Relaxed structures from a DFT study of the etch step (*O)Si(OH)3 + H2O(g) + H2O(g) → *OH + H2O(g) + Si(OH)4(g) (H2O breaking the last Si-O back bond, with a second H2O as the proton's relay; once the site has reacted with 1 H2O) on α-quartz SiO2(0001) with 9.7 geminal silanols per nm²

They can include metastable forms, forms that only their symmetry keeps from distorting, and reference structures, such as a clean host or a free molecule. Many lattices were held, and may come from another functional. Learned potentials proposed many of the starting structures, and made any amorphous part.

A slab (28 H, 82 O and 34 Si atoms), relaxed in r2SCAN+rVV10 with the first 56 atoms held:
144
Lattice="12.8783 0 0 -6.4392 11.153 0 0 0 27.5" pbc="T T F"
O 4.898 0.035 6
H 0.004 0.703 6.009
O 0.299 1.628 6
H 8.283 2.296 6.009
O 8.578 3.221 6
H 3.683 3.89 6.009
O 3.978 4.815 6
H -0.916 5.483 6.009
O -0.621 6.408 6
H 7.363 7.076 6.009
O 7.658 8.001 6
H 2.764 8.669 6.009
O 3.058 9.595 6
H -1.836 10.263 6.009
H 6.634 0.006 6.192
H 2.035 1.599 6.192
H 10.314 3.192 6.192
H 5.714 4.786 6.192
H 1.115 6.379 6.192
H -3.484 7.972 6.192
H 4.794 9.565 6.192
O 7.541 0.274 6.441
O 2.942 1.867 6.441
O -1.658 3.46 6.441
O 6.621 5.053 6.441
O 2.022 6.647 6.441
O -2.578 8.24 6.441
O 5.701 9.833 6.441
Si 4.106 0.968 7.098
Si -0.493 2.562 7.098
Si 7.786 4.155 7.098
Si 3.187 5.748 7.098
Si -1.413 7.341 7.098
Si 6.866 8.935 7.098
Si 2.267 10.528 7.098
O 9.677 0.513 7.697
O 5.077 2.107 7.697
O 0.478 3.7 7.697
O 8.757 5.293 7.697
O 4.157 6.887 7.697
O -0.442 8.48 7.697
O -5.042 10.073 7.697
O -0.869 1.538 8.291
O 7.41 3.131 8.291
O 2.81 4.724 8.291
O -1.789 6.317 8.291
O 6.49 7.911 8.291
O 1.891 9.504 8.291
O -2.709 11.097 8.291
Si 10.744 0.739 8.89
Si 6.144 2.333 8.89
Si 1.545 3.926 8.89
Si -3.054 5.519 8.89
Si 5.225 7.113 8.89
Si 0.625 8.706 8.89
Si -3.974 10.299 8.89
O 6.619 0.912 9.482
O 2.037 2.522 9.519
O 10.299 4.1 9.486
O 5.697 5.687 9.472
O 1.099 7.296 9.512
O -3.505 8.876 9.473
O 4.79 10.468 9.464
O 10.044 1.568 10.086
O 5.476 3.163 10.105
O 0.849 4.766 10.083
O 9.139 6.362 10.095
O 4.534 7.94 10.091
O -0.06 9.544 10.091
O -4.639 11.141 10.094
Si 1.746 1.472 10.719
Si 10.004 3.063 10.691
Si 5.431 4.666 10.693
Si 0.814 6.248 10.711
Si -3.785 7.86 10.699
Si 4.486 9.443 10.675
Si -0.09 11.034 10.694
O 0.275 1.682 11.346
O 8.546 3.294 11.346
O 3.016 9.68 11.301
O 4.895 0.09 11.374
O 3.971 4.858 11.36
O -0.64 6.458 11.389
O 7.662 8.109 11.401
O 7.464 0.125 11.838
O -1.748 3.273 11.827
O 6.567 4.933 11.811
O -2.628 8.121 11.805
O 5.584 9.676 11.826
O 2.872 1.684 11.875
O 1.947 6.449 11.854
Si 4.198 1.012 12.491
Si -0.442 2.592 12.473
Si 7.877 4.257 12.464
Si 3.26 5.766 12.492
Si -1.345 7.421 12.482
Si 6.912 9.055 12.497
Si 2.356 10.603 12.452
O 0.612 3.724 12.938
O 9.843 0.56 12.953
O 5.228 2.129 13.037
O 8.966 5.334 12.959
O 4.308 6.86 13.024
O -0.263 8.522 12.963
O -5.042 10.29 12.964
H -4.12 10.131 13.206
O 1.954 9.721 13.748
O 3.821 0.042 13.78
O -0.847 1.75 13.791
O 7.418 3.426 13.773
O 2.823 4.869 13.779
O -1.817 6.654 13.819
O 6.471 8.173 13.776
Si 1.496 4.074 14.242
Si 0.669 8.875 14.24
Si 10.743 0.885 14.274
Si 6.2 2.506 14.285
Si -3.019 5.661 14.287
Si 5.25 7.259 14.289
H 3.18 0.463 14.369
O -2.157 4.408 14.867
H -1.166 9.928 14.927
O 6.975 1.281 14.999
O 2.114 2.746 14.993
O 6.017 6.02 14.995
O 1.34 7.631 15.021
O 4.901 10.775 15.045
H 10.305 3.549 15.105
H 6.622 0.382 15.166
O 9.853 1.882 15.227
H -0.383 4.806 15.18
O 0.584 4.982 15.242
H 5.617 5.156 15.208
H 0.909 6.767 15.185
O -0.244 9.844 15.21
H 4.519 9.886 15.163
H 8.897 1.695 15.258
H 4.334 3.246 15.289
O 5.29 3.387 15.329
H 7.959 6.299 15.288
H 3.351 7.914 15.284
O 4.303 8.119 15.309
O 8.923 6.354 15.397
H 1.484 2.253 15.53
